Relaxed structures from a DFT study of HF adsorbed on fluorinated rutile SnO2(110), with 4.7 terminal F and 4.7 bridging F per nm²

They can include metastable forms and reference structures, such as a clean host or a free molecule. Learned potentials proposed many of the starting structures, and made any amorphous part.

A slab (F25HO84Sn48), relaxed in r2SCAN+rVV10 with the first 78 atoms held:
158
Lattice="11.7086 0 0 4.0184 10.9974 0 0 0 31" pbc="T T F"
F 2.622 1.834 5.001
F 5.241 3.667 5.001
F 7.865 5.499 5.001
F 10.487 7.33 5.001
F 13.108 9.16 5.001
F 4.019 10.996 5
F 7.162 0.92 5.77
F 9.783 2.751 5.77
F 12.404 4.586 5.769
F 3.317 6.419 5.77
F 5.939 8.251 5.77
F 8.559 10.085 5.769
Sn 11.705 0.003 6.897
Sn 2.618 1.837 6.897
Sn 5.239 3.67 6.898
Sn 7.86 5.502 6.898
Sn 10.481 7.336 6.897
Sn 13.102 9.168 6.897
O 9.626 0.186 7.003
O 4.697 1.655 7.011
O 12.247 2.019 7.004
O 7.318 3.487 7.01
O 3.159 3.853 7.006
O 9.939 5.321 7.011
O 5.781 5.686 7.006
O 12.559 7.154 7.012
O 8.402 7.519 7.005
O 3.473 8.987 7.01
O 11.023 9.352 7.005
O 6.094 10.82 7.011
Sn 5.851 0.004 7.1
Sn 8.472 1.837 7.101
Sn 11.093 3.67 7.098
Sn 13.714 5.503 7.1
Sn 4.627 7.336 7.1
Sn 7.248 9.169 7.099
O 7.161 0.921 8.353
O 9.782 2.755 8.352
O 12.402 4.587 8.352
O 3.316 6.42 8.352
O 5.937 8.254 8.352
O 8.558 10.087 8.352
O 11.704 0.006 8.982
O 2.617 1.838 8.983
O 5.239 3.671 8.984
O 7.86 5.503 8.984
O 10.481 7.336 8.983
O 13.102 9.17 8.983
Sn 1.308 0.92 10.277
Sn 3.929 2.753 10.277
Sn 6.55 4.586 10.278
Sn 9.171 6.419 10.278
Sn 11.792 8.252 10.277
Sn 14.413 10.085 10.277
O 9.217 0.771 10.363
Sn 7.162 0.921 10.416
O 5.106 1.071 10.364
O 11.839 2.604 10.364
Sn 9.783 2.753 10.415
O 7.727 2.903 10.363
O 2.751 4.437 10.364
Sn 12.404 4.586 10.414
O 10.348 4.736 10.364
O 5.373 6.27 10.362
Sn 3.317 6.42 10.415
O 12.969 6.569 10.362
O 7.994 8.103 10.363
Sn 5.938 8.252 10.415
O 3.882 8.402 10.363
O 10.614 9.936 10.362
Sn 8.559 10.085 10.415
O 6.503 10.235 10.362
O 11.706 0.004 11.594
O 2.618 1.837 11.595
O 5.239 3.671 11.595
O 7.86 5.504 11.595
O 10.482 7.336 11.595
O 13.102 9.169 11.594
O 9.781 2.756 12.45
O 7.158 0.922 12.452
O 12.406 4.59 12.453
O 3.316 6.418 12.454
O 5.939 8.253 12.453
O 8.556 10.086 12.453
Sn 11.7 0.002 13.64
Sn 2.617 1.839 13.627
Sn 5.239 3.671 13.632
Sn 7.861 5.504 13.632
Sn 10.481 7.337 13.63
Sn 13.106 9.172 13.642
O 9.646 0.157 13.672
O 4.673 1.688 13.682
O 12.269 1.985 13.687
O 7.295 3.522 13.684
O 3.183 3.822 13.683
O 9.917 5.354 13.682
O 5.805 5.653 13.686
O 12.538 7.189 13.694
O 8.425 7.486 13.683
O 3.45 9.018 13.676
O 11.049 9.319 13.69
O 6.068 10.853 13.695
Sn 5.85 0.004 13.768
Sn 8.47 1.838 13.765
Sn 11.095 3.671 13.762
Sn 13.715 5.505 13.775
Sn 4.627 7.336 13.77
Sn 7.247 9.169 13.773
O 7.159 0.925 15.06
O 9.783 2.758 15.054
O 12.4 4.583 15.065
O 3.318 6.422 15.067
O 5.936 8.25 15.065
O 8.566 10.079 15.062
O 2.619 1.851 15.685
O 5.24 3.671 15.694
O 7.864 5.505 15.695
O 10.478 7.329 15.693
O 13.118 9.184 15.709
O 15.699 10.995 15.705
Sn 1.313 0.917 16.917
Sn 3.93 2.755 16.949
Sn 6.547 4.593 16.944
Sn 11.794 8.249 16.931
O 9.232 0.748 17.026
O 5.079 1.103 17.026
O 11.852 2.567 17.044
O 7.712 2.946 17.033
O 2.776 4.403 17.043
O 5.394 6.242 17.042
Sn 9.169 6.42 16.952
O 12.943 6.589 17.03
O 8.018 8.069 17.043
O 10.643 9.908 17.049
Sn 14.407 10.094 17.023
O 6.492 10.265 17.015
Sn 7.155 0.926 17.142
Sn 9.781 2.756 17.128
Sn 12.408 4.58 17.15
O 10.318 4.76 17.068
O 3.856 8.439 17.061
Sn 8.562 10.083 17.148
Sn 3.313 6.424 17.153
Sn 5.936 8.258 17.152
F 2.614 1.834 18.263
F 5.245 3.67 18.275
F 7.857 5.501 18.28
F 10.485 7.334 18.27
F 13.09 9.104 18.28
F 4.097 10.993 18.27
F 7.12 1.018 19.039
F 12.39 4.563 19.048
F 3.31 6.402 19.05
F 5.954 8.257 19.048
F 8.559 10.098 19.045
F 9.757 2.663 19.055
H 9.612 1.075 19.741
F 9.712 0.144 19.8

A slab (F25HO84Sn48), relaxed in r2SCAN+rVV10 with the first 78 atoms held:
158
Lattice="11.7086 0 0 4.0184 10.9974 0 0 0 31" pbc="T T F"
F 2.622 1.834 5.001
F 5.241 3.667 5.001
F 7.865 5.499 5.001
F 10.487 7.33 5.001
F 13.108 9.16 5.001
F 4.019 10.996 5
F 7.162 0.92 5.77
F 9.783 2.751 5.77
F 12.404 4.586 5.769
F 3.317 6.419 5.77
F 5.939 8.251 5.77
F 8.559 10.085 5.769
Sn 11.705 0.003 6.897
Sn 2.618 1.837 6.897
Sn 5.239 3.67 6.898
Sn 7.86 5.502 6.898
Sn 10.481 7.336 6.897
Sn 13.102 9.168 6.897
O 9.626 0.186 7.003
O 4.697 1.655 7.011
O 12.247 2.019 7.004
O 7.318 3.487 7.01
O 3.159 3.853 7.006
O 9.939 5.321 7.011
O 5.781 5.686 7.006
O 12.559 7.154 7.012
O 8.402 7.519 7.005
O 3.473 8.987 7.01
O 11.023 9.352 7.005
O 6.094 10.82 7.011
Sn 5.851 0.004 7.1
Sn 8.472 1.837 7.101
Sn 11.093 3.67 7.098
Sn 13.714 5.503 7.1
Sn 4.627 7.336 7.1
Sn 7.248 9.169 7.099
O 7.161 0.921 8.353
O 9.782 2.755 8.352
O 12.402 4.587 8.352
O 3.316 6.42 8.352
O 5.937 8.254 8.352
O 8.558 10.087 8.352
O 11.704 0.006 8.982
O 2.617 1.838 8.983
O 5.239 3.671 8.984
O 7.86 5.503 8.984
O 10.481 7.336 8.983
O 13.102 9.17 8.983
Sn 1.308 0.92 10.277
Sn 3.929 2.753 10.277
Sn 6.55 4.586 10.278
Sn 9.171 6.419 10.278
Sn 11.792 8.252 10.277
Sn 14.413 10.085 10.277
O 9.217 0.771 10.363
Sn 7.162 0.921 10.416
O 5.106 1.071 10.364
O 11.839 2.604 10.364
Sn 9.783 2.753 10.415
O 7.727 2.903 10.363
O 2.751 4.437 10.364
Sn 12.404 4.586 10.414
O 10.348 4.736 10.364
O 5.373 6.27 10.362
Sn 3.317 6.42 10.415
O 12.969 6.569 10.362
O 7.994 8.103 10.363
Sn 5.938 8.252 10.415
O 3.882 8.402 10.363
O 10.614 9.936 10.362
Sn 8.559 10.085 10.415
O 6.503 10.235 10.362
O 11.706 0.004 11.594
O 2.618 1.837 11.595
O 5.239 3.671 11.595
O 7.86 5.504 11.595
O 10.482 7.336 11.595
O 13.102 9.169 11.594
O 7.163 0.917 12.45
O 9.786 2.752 12.451
O 12.406 4.585 12.452
O 3.316 6.419 12.453
O 5.939 8.253 12.454
O 8.557 10.082 12.453
Sn 11.706 0.003 13.631
Sn 2.619 1.835 13.627
Sn 5.245 3.671 13.64
Sn 7.857 5.499 13.643
Sn 10.482 7.333 13.63
Sn 13.103 9.166 13.631
O 9.65 0.151 13.683
O 4.676 1.688 13.687
O 12.272 1.985 13.683
O 7.299 3.516 13.673
O 3.186 3.817 13.695
O 9.914 5.352 13.691
O 5.804 5.653 13.677
O 12.538 7.185 13.683
O 8.426 7.482 13.694
O 3.45 9.018 13.685
O 11.047 9.316 13.683
O 6.072 10.849 13.683
Sn 5.85 0.002 13.762
Sn 8.475 1.836 13.764
Sn 11.095 3.669 13.768
Sn 13.716 5.502 13.773
Sn 4.628 7.335 13.77
Sn 7.249 9.166 13.775
O 7.163 0.914 15.054
O 9.786 2.747 15.061
O 12.397 4.592 15.062
O 3.319 6.421 15.065
O 5.937 8.249 15.067
O 8.564 10.087 15.065
O 11.705 0.002 15.694
O 2.618 1.822 15.685
O 5.264 3.675 15.705
O 7.846 5.487 15.71
O 10.485 7.342 15.693
O 13.1 9.166 15.695
Sn 1.307 0.917 16.948
Sn 3.923 2.756 16.918
Sn 9.169 6.421 16.931
Sn 14.416 10.077 16.943
O 9.233 0.727 17.035
O 5.092 1.105 17.043
O 11.867 2.569 17.025
O 7.713 2.925 17.028
O 2.763 4.404 17.014
Sn 6.556 4.576 17.023
O 10.321 4.762 17.048
O 12.945 6.602 17.043
O 8.021 8.081 17.03
Sn 11.794 8.25 16.952
O 3.861 8.428 17.043
O 6.479 10.267 17.043
Sn 7.163 0.917 17.128
Sn 9.791 2.746 17.143
Sn 12.401 4.587 17.147
O 5.399 6.231 17.061
O 10.646 9.91 17.069
Sn 3.319 6.411 17.151
Sn 5.942 8.245 17.154
Sn 8.556 10.089 17.15
F 11.7 0.003 18.274
F 2.623 1.839 18.262
F 5.159 3.676 18.27
F 7.874 5.566 18.28
F 10.479 7.336 18.27
F 13.107 9.168 18.28
F 9.824 2.659 19.04
F 12.406 4.571 19.044
F 3.303 6.411 19.048
F 8.574 10.105 19.048
F 7.185 1.011 19.055
F 5.946 8.266 19.05
H 7.337 2.598 19.757
F 7.224 3.528 19.813
